Relaxed crystal structures

V2RuC (P63/mmc), relaxed in r2SCAN:
{"group": "P6_3/mmc", "cell": {"a": 2.846, "c": 12.874}, "sites": [["V", "4f", "1/3", "2/3", 0.5895], ["Ru", "2c", "1/3", "2/3", 0.25], ["C", "2a", 0, 0, 0]]}
